Relaxed surfaces of LaSrGeAlO6 (P42/mmc)

Miller indices refer to the conventional cell with roughly a = 5.4 Å, c = 7.6 Å. A slab's termination, or an adsorbate's site, needn't be the most stable one. Unless it was free, the lattice is the bulk crystal's, which may come from another functional.

A (102) slab (8 Al, 8 Ge, 8 La, 48 O and 8 Sr atoms), relaxed in r2SCAN with the first 24 atoms held:
80
Lattice="5.3752 0 0 0 13.1644 0 0 0 28.0549" pbc="T T F"
O 1.311 5.5 12.446
O 4.065 5.5 12.446
O 1.32 12.09 12.441
O 4.055 12.09 12.441
La 0 1.092 13.235
O 2.688 1.088 13.229
Ge 0 4.383 13.235
La 0 7.674 13.235
O 2.688 7.679 13.242
Al 0 10.966 13.235
O 1.311 3.266 14.025
O 4.065 3.266 14.025
O 1.32 9.841 14.03
O 4.055 9.841 14.03
Al 2.688 2.189 14.787
O 0 5.475 14.78
Sr 2.688 5.48 14.787
Ge 2.688 8.771 14.787
O 0 12.066 14.793
Sr 2.688 12.062 14.787
O 1.311 1.111 15.548
O 4.065 1.111 15.548
O 1.32 7.701 15.543
O 4.055 7.701 15.543
O 2.69 5.291 7.424
O 2.682 11.852 7.467
Sr 2.686 0.828 8.219
Sr 2.687 7.557 8.42
O 5.373 0.786 8.74
Ge 2.687 4.271 8.762
O 0 7.425 8.758
Al 2.687 10.841 8.793
O 1.311 3.311 9.289
O 4.059 3.309 9.291
O 1.335 9.841 9.331
O 4.04 9.841 9.328
Al 0 2.103 9.991
O 2.687 5.513 10.12
Ge 5.374 8.735 10.05
La 0 12.127 10.086
O 2.689 12.099 10.134
La 5.374 5.533 10.185
O 1.323 1.093 10.996
O 4.054 1.094 10.999
O 1.316 7.651 10.99
O 4.056 7.651 10.988
Ge 2.688 0.014 11.673
Sr 2.688 3.214 11.676
O 0.001 3.3 11.704
Al 2.687 6.605 11.685
Sr 2.687 9.828 11.677
O 5.373 9.825 11.691
La 5.369 3.326 16.258
Al 0.01 6.563 16.288
La 0.005 9.945 16.255
Ge 5.367 13.147 16.314
O 2.735 3.281 16.439
O 2.644 9.849 16.396
O 1.282 5.401 17.099
O 4.097 11.986 17.078
O 4.08 5.471 17.172
O 1.3 12.064 17.16
Sr 2.711 7.659 17.794
Sr 2.648 1.06 17.853
O 5.309 1.097 17.855
O 0.069 7.642 17.878
Ge 2.698 4.405 18.004
Al 2.676 11.029 18.016
O 1.335 3.283 18.749
O 4.003 9.788 18.745
O 4.087 3.398 18.823
O 1.295 9.94 18.833
Al 5.364 2.256 19.232
O 2.546 5.64 19.345
Ge 0.006 8.832 19.251
La 0.105 5.583 19.388
O 2.893 12.239 19.357
La 5.187 12.274 19.544
O 5.363 1.1 20.473
O 5.374 7.7 20.522

A (102) slab (8 Al, 8 Ge, 8 La, 48 O and 8 Sr atoms), relaxed in r2SCAN with the first 30 atoms held:
80
Lattice="5.3752 0 0 0 13.1644 0 0 0 28.806" pbc="T T F"
O 1.32 3.315 12.435
O 4.055 3.315 12.435
O 1.311 9.89 12.441
O 4.065 9.89 12.441
Al 0 2.191 13.23
La 0 5.482 13.23
O 2.688 5.477 13.224
Ge 0 8.773 13.23
La 0 12.064 13.23
O 2.688 12.068 13.236
O 1.32 1.066 14.025
O 4.055 1.066 14.025
O 1.311 7.656 14.019
O 4.065 7.656 14.019
O 0 3.291 14.787
Sr 2.688 3.287 14.781
Al 2.688 6.578 14.781
O 0 9.865 14.775
Sr 2.688 9.869 14.781
Ge 2.688 13.16 14.781
O 1.311 5.5 15.543
O 4.065 5.5 15.543
O 1.32 12.09 15.538
O 4.055 12.09 15.538
La 0 1.092 16.332
O 2.688 1.088 16.326
Ge 0 4.383 16.332
La 0 7.674 16.332
O 2.688 7.679 16.339
Al 0 10.966 16.332
O 1.441 9.555 7.79
O 3.935 9.555 7.79
Sr 2.688 11.64 8.175
O 0 11.961 8.605
Ge 2.688 8.616 8.675
Al 2.688 1.931 9.084
O 1.235 1.159 9.165
O 4.14 1.159 9.165
O 1.356 7.585 9.467
O 4.019 7.585 9.467
La 0 9.819 9.708
O 2.688 3.329 10.035
Ge 0 13.04 10.008
O 2.688 9.896 10.117
La 0 3.245 10.327
Al 0 6.704 10.253
O 1.237 5.353 10.904
O 4.138 5.353 10.904
O 1.336 12.156 10.957
O 4.039 12.156 10.957
O 0 1.201 11.579
Ge 2.688 4.464 11.639
Al 2.688 10.949 11.627
Sr 2.688 7.757 11.675
Sr 2.688 0.961 11.833
O 0 7.582 11.804
O 1.308 3.315 17.104
O 4.067 3.315 17.104
O 1.279 9.772 17.141
O 4.096 9.772 17.141
Sr 2.688 5.419 17.847
Al 2.688 2.231 17.919
O 0 12.053 17.855
Ge 2.688 8.827 17.963
Sr 2.688 12.061 17.992
O 0 5.37 18.093
O 1.296 1.178 18.607
O 4.079 1.178 18.607
O 1.386 7.59 18.72
O 3.989 7.59 18.72
Al 0 6.749 19.14
La 0 3.13 19.4
O 2.688 3.353 19.449
O 2.688 9.869 19.391
La 0 10.292 19.484
Ge 0 0.105 19.604
O 1.299 12.188 20.191
O 4.076 12.188 20.191
Sr 2.688 0.869 20.894
O 0 1.439 20.933

A (100) slab (4 Al, 4 Ge, 4 La, 24 O and 4 Sr atoms), relaxed in r2SCAN with the first 16 atoms held:
40
Lattice="5.3752 0 0 0 7.5981 0 0 0 26.3996" pbc="T T F"
Al 0 0 11.827
O 0 1.907 11.827
Sr 2.688 1.9 11.827
Ge 0 3.799 11.827
O 0 5.691 11.827
Sr 2.688 5.699 11.827
O 1.32 0 13.204
O 4.055 0 13.204
O 1.311 3.799 13.195
O 4.065 3.799 13.195
Ge 2.688 0 14.515
La 0 1.9 14.515
O 2.688 1.892 14.515
Al 2.688 3.799 14.515
La 0 5.699 14.515
O 2.688 5.706 14.515
O 1.063 0 7.99
O 4.369 3.799 8.058
O 2.684 1.891 8.966
O 2.684 5.707 8.966
Ge 2.448 0 9.149
La 5.36 1.931 9.05
La 5.36 5.668 9.05
Al 2.92 3.799 9.169
O 4.091 0 10.082
O 1.276 3.799 10.129
O 1.376 0 10.58
O 3.998 3.799 10.591
O 4.144 0 15.61
O 1.24 3.799 15.619
O 1.389 0 15.906
O 3.997 3.799 15.989
Al 5.094 0 17.13
O 0.008 1.891 17.067
Ge 0.203 3.799 17.105
O 0.008 5.707 17.067
Sr 2.676 1.879 17.426
Sr 2.676 5.72 17.426
O 3.807 0 18.292
O 1.406 3.799 18.361

A (110) slab (6 Al, 6 Ge, 6 La, 36 O and 6 Sr atoms), relaxed in r2SCAN with the first 20 atoms held:
60
Lattice="7.5981 0 0 0 7.6016 0 0 0 25.1891" pbc="T T F"
O 0 3.794 11.621
O 3.799 3.807 11.621
O 0 0.007 11.702
Ge 0 1.9 11.661
O 1.892 1.9 11.661
Al 3.799 1.9 11.661
O 5.706 1.9 11.661
Al 0 5.701 11.661
O 1.907 5.701 11.661
Ge 3.799 5.701 11.661
O 5.691 5.701 11.661
O 3.799 7.595 11.702
La 1.9 0 13.562
La 5.699 0 13.562
O 0 1.86 13.555
O 3.799 1.86 13.568
Sr 1.9 3.801 13.562
Sr 5.699 3.801 13.562
O 0 5.742 13.568
O 3.799 5.742 13.555
O 3.799 0.017 7.831
O 0 7.584 7.831
Al 0 1.848 7.922
O 1.916 1.943 7.883
Ge 3.799 1.859 7.94
O 5.682 1.943 7.883
O 0 3.812 7.928
O 3.799 3.79 7.928
Ge 0 5.743 7.94
O 1.883 5.658 7.883
O 5.715 5.658 7.883
Al 3.799 5.754 7.922
Sr 1.9 0 9.623
Sr 5.699 0 9.623
La 1.9 3.801 9.586
La 5.699 3.801 9.586
O 0 1.912 9.784
O 3.799 1.915 9.793
O 0 5.687 9.793
O 3.799 5.689 9.784
O 3.799 0.003 15.541
Al 0 1.906 15.459
O 1.905 1.912 15.525
Ge 3.799 1.896 15.453
O 5.694 1.912 15.525
O 0 3.812 15.493
O 3.799 3.79 15.493
Ge 0 5.706 15.453
O 1.895 5.689 15.525
Al 3.799 5.695 15.459
O 5.704 5.689 15.525
O 0 7.598 15.541
La 1.9 3.801 17.194
La 5.699 3.801 17.194
Sr 1.9 0 17.273
Sr 5.699 0 17.273
O 3.799 2.003 17.414
O 0 2.059 17.437
O 3.799 5.543 17.437
O 0 5.599 17.414

A (111) slab (16 Al, 16 Ge, 16 La, 96 O and 16 Sr atoms), relaxed in r2SCAN with the first 72 atoms held:
160
Lattice="9.3072 0 0 3.0985 13.8778 0 0 0 29.2437" pbc="T T F"
O 2.342 5.204 12.036
O 8.544 12.143 12.036
Al 4.651 -0.001 12.072
O 3.855 1.732 12.109
O 8.542 1.695 12.078
Ge 3.099 3.468 12.072
O 6.962 5.241 12.067
Al 10.854 6.938 12.072
O 5.438 8.634 12.078
O 10.058 8.671 12.109
Ge 9.301 10.407 12.072
O 3.858 12.18 12.067
La 1.548 0.692 12.922
O 6.208 0.695 12.926
O 4.643 4.159 12.919
Sr 9.303 4.162 12.922
O 3.103 7.634 12.926
La 7.751 7.631 12.922
Sr 6.199 11.101 12.922
O 10.846 11.098 12.919
O 5.438 6.604 13.736
O 11.641 13.543 13.736
Ge 7.752 1.386 13.772
O 2.342 3.085 13.766
O 6.962 3.108 13.808
Al 6.2 4.856 13.772
O 10.058 6.626 13.778
Ge 4.648 8.325 13.772
O 3.858 10.046 13.808
O 8.544 10.024 13.766
Al 3.096 11.795 13.772
O 6.954 13.565 13.778
La 4.649 2.08 14.622
O 9.297 2.077 14.618
Sr 3.097 5.549 14.622
O 7.757 5.552 14.625
O 6.192 9.016 14.618
La 10.852 9.019 14.622
O 4.653 12.491 14.625
Sr 9.3 12.488 14.622
O 2.342 1.04 15.436
O 8.544 7.979 15.436
O 6.962 1.077 15.466
Al 1.546 2.774 15.472
O 5.438 4.47 15.478
O 10.058 4.507 15.508
Ge 9.301 6.243 15.472
O 3.858 8.016 15.466
Al 7.749 9.713 15.472
O 6.954 11.446 15.508
O 11.641 11.409 15.478
Ge 6.197 13.182 15.472
O 3.103 3.47 16.325
La 7.751 3.468 16.321
Sr 6.199 6.937 16.321
O 10.846 6.934 16.318
La 4.646 10.406 16.321
O 9.306 10.409 16.325
O 7.742 13.873 16.318
Sr 12.401 13.876 16.321
O 5.438 2.44 17.135
O 2.333 9.379 17.135
Al 6.2 0.692 17.171
O 0.751 2.462 17.177
Ge 4.648 4.161 17.171
O 3.858 5.883 17.207
O 8.544 5.86 17.165
Al 3.096 7.631 17.171
O 6.954 9.401 17.177
Ge 10.851 11.1 17.171
O 5.44 12.799 17.165
O 10.061 12.821 17.207
O 6.382 1.331 7.276
La 7.862 3.115 7.86
O 1.745 6.91 7.931
O 3.095 3.568 7.966
Sr 6.283 7.118 7.998
O 9.977 12.445 8.317
Ge 6.556 0.305 8.627
O 2.173 9.453 8.565
O 9.877 2.601 8.692
Al 4.405 4.326 8.743
O 8.414 5.747 8.655
O 6.116 4.178 8.765
O 4.139 6.078 8.75
Ge 3.007 7.753 8.808
O 7.156 9.314 8.757
O 5.674 12.853 8.774
Al 11.054 11.112 8.933
Sr 2.845 1.392 9.177
La 1.543 4.84 9.202
O 4.591 8.433 9.403
Sr 9.326 8.281 9.455
La 7.523 11.659 9.481
O 7.745 1.236 9.606
O 3.077 11.925 9.65
O 5.316 0.246 9.923
O 6.809 7.081 10.342
Al 6.16 9.1 10.296
Ge 4.71 12.535 10.276
Al 9.357 2.062 10.38
O 8.377 3.778 10.405
O 3.997 3.905 10.449
Ge 7.872 5.537 10.395
O 10.008 10.772 10.352
O 0.839 0.382 10.504
O 2.394 7.331 10.463
O 5.47 10.794 10.482
O 1.577 2.826 11.188
Sr 6.186 2.775 11.237
O 9.303 6.292 11.202
La 4.589 6.288 11.307
O 7.758 9.64 11.285
Sr 3.195 9.764 11.258
O 6.224 13.181 11.304
La 10.995 13.17 11.338
Sr 2.945 1.364 17.904
O 7.719 1.486 17.899
Sr 9.361 8.298 17.907
La 1.437 4.767 17.989
O 6.183 4.916 18.004
O 3.096 11.694 18.029
La 7.761 11.81 17.965
O 4.644 8.285 18.086
O 0.67 0.296 18.746
O 8.494 3.824 18.791
O 2.232 7.168 18.783
O 9.943 10.706 18.791
O 5.546 10.757 18.844
O 3.943 3.834 18.89
Al 7.731 5.483 18.916
O 7.191 7.463 18.869
Ge 6.146 9.036 18.871
Al 4.595 12.546 18.894
Ge 9.223 1.991 18.967
O 5.538 0.346 19.136
O 1.504 2.719 19.584
O 6.248 13.242 19.58
Sr 6.36 2.819 19.747
La 4.58 6.288 19.744
O 9.347 6.133 19.961
Sr 3.19 9.771 20.06
La 11.151 13.115 20.109
O 7.788 10.063 20.249
Al 2.915 3.372 20.288
Ge 4.354 0.31 20.508
O 8.311 1.55 20.471
O 6.748 5.523 20.536
Ge 1.644 6.862 20.466
Al 9.523 10.22 20.459
O 3.955 12.082 20.537
O 2.512 5.073 20.611
O 5.601 8.594 20.582
O 9.893 8.477 20.677
O 3.97 2.029 20.838
La 7.693 7.541 21.175
O 3.043 7.512 21.286
O 10.581 11.224 21.323
Sr 6.118 11.475 21.394
O 7.832 13.177 21.81
